Relaxed crystal structures

EuGa2Te4 (Cccm), relaxed in r2SCAN+rVV10:
{"group": "Cccm", "cell": {"a": 6.726, "b": 11.493, "c": 11.546}, "sites": [["Eu", "4a", 0, 0, 0.25], ["Ga", "8l", 0.0014, 0.2591, 0], ["Te", "8k", 0.25, 0.25, 0.1768], ["Te", "8l", 0.2359, 0.9264, 0]]}

Ti3Te4 (C2/m), relaxed in r2SCAN+rVV10:
{"group": "C2/m", "cell": {"a": 14.501, "b": 3.855, "c": 6.981, "beta": 117.95}, "sites": [["Ti", "2a", 0, 0, 0], ["Ti", "4i", 0.2505, 0, 0.298], ["Te", "4i", 0.1091, 0, 0.4516], ["Te", "4i", 0.3635, 0, 0.0312]]}

Ti3Te4 (C2/m), relaxed in r2SCAN:
{"group": "C2/m", "cell": {"a": 14.572, "b": 3.876, "c": 7.057, "beta": 118.35}, "sites": [["Ti", "2a", 0, 0, 0], ["Ti", "4i", 0.2496, 0, 0.297], ["Te", "4i", 0.1099, 0, 0.4514], ["Te", "4i", 0.364, 0, 0.0324]]}

GdFe5Si3 (P4/mmm), relaxed in r2SCAN+rVV10:
{"group": "P4/mmm", "cell": {"a": 3.875, "c": 8.171}, "sites": [["Gd", "1a", 0, 0, 0], ["Fe", "1d", 0.5, 0.5, 0.5], ["Fe", "4i", 0, 0.5, 0.3149], ["Si", "1b", 0, 0, 0.5], ["Si", "2h", 0.5, 0.5, 0.1495]]}

Mn4FeGa (C2/m), relaxed in r2SCAN+rVV10:
{"group": "C2/m", "cell": {"a": 9.043, "b": 3.14, "c": 5.85, "beta": 108.76}, "sites": [["Mn", "4i", 0.3336, 0, 0.1586], ["Mn", "4i", 0.3345, 0, 0.6765], ["Fe", "2a", 0, 0, 0], ["Ga", "2c", 0, 0, 0.5]]}

Mn4FeGa (Immm), relaxed in r2SCAN+rVV10:
{"group": "Immm", "cell": {"a": 3.691, "b": 11.192, "c": 7.604}, "sites": [["Mn", "2a", 0, 0, 0], ["Mn", "2c", 0.5, 0.5, 0], ["Mn", "4h", 0, 0.3401, 0.5], ["Mn", "8l", 0, 0.1624, 0.2522], ["Fe", "4j", 0.5, 0, 0.2597], ["Ga", "4g", 0, 0.3292, 0]]}

TaFe2B2 (I4/mmm), relaxed in r2SCAN+rVV10:
{"group": "I4/mmm", "cell": {"a": 3.284, "c": 9.14}, "sites": [["Ta", "2a", 0, 0, 0], ["Fe", "4d", 0, 0.5, 0.25], ["B", "4e", 0, 0, 0.4048]]}

TaFe2B2 (Cmmm), relaxed in r2SCAN+rVV10:
{"group": "Cmmm", "cell": {"a": 8.142, "b": 7.75, "c": 3.19}, "sites": [["Ta", "4h", 0.181, 0, 0.5], ["Fe", "4j", 0, 0.3295, 0.5], ["Fe", "4e", 0.25, 0.25, 0], ["B", "4g", 0.394, 0, 0], ["B", "4i", 0, 0.1226, 0]]}

GdNi2Ga (Pmma), relaxed in r2SCAN+rVV10:
{"group": "Pmma", "cell": {"a": 4.992, "b": 3.937, "c": 6.523}, "sites": [["Gd", "2e", 0.25, 0, 0.2959], ["Ni", "2b", 0, 0.5, 0], ["Ni", "2e", 0.25, 0, 0.8751], ["Ga", "2f", 0.25, 0.5, 0.6676]]}
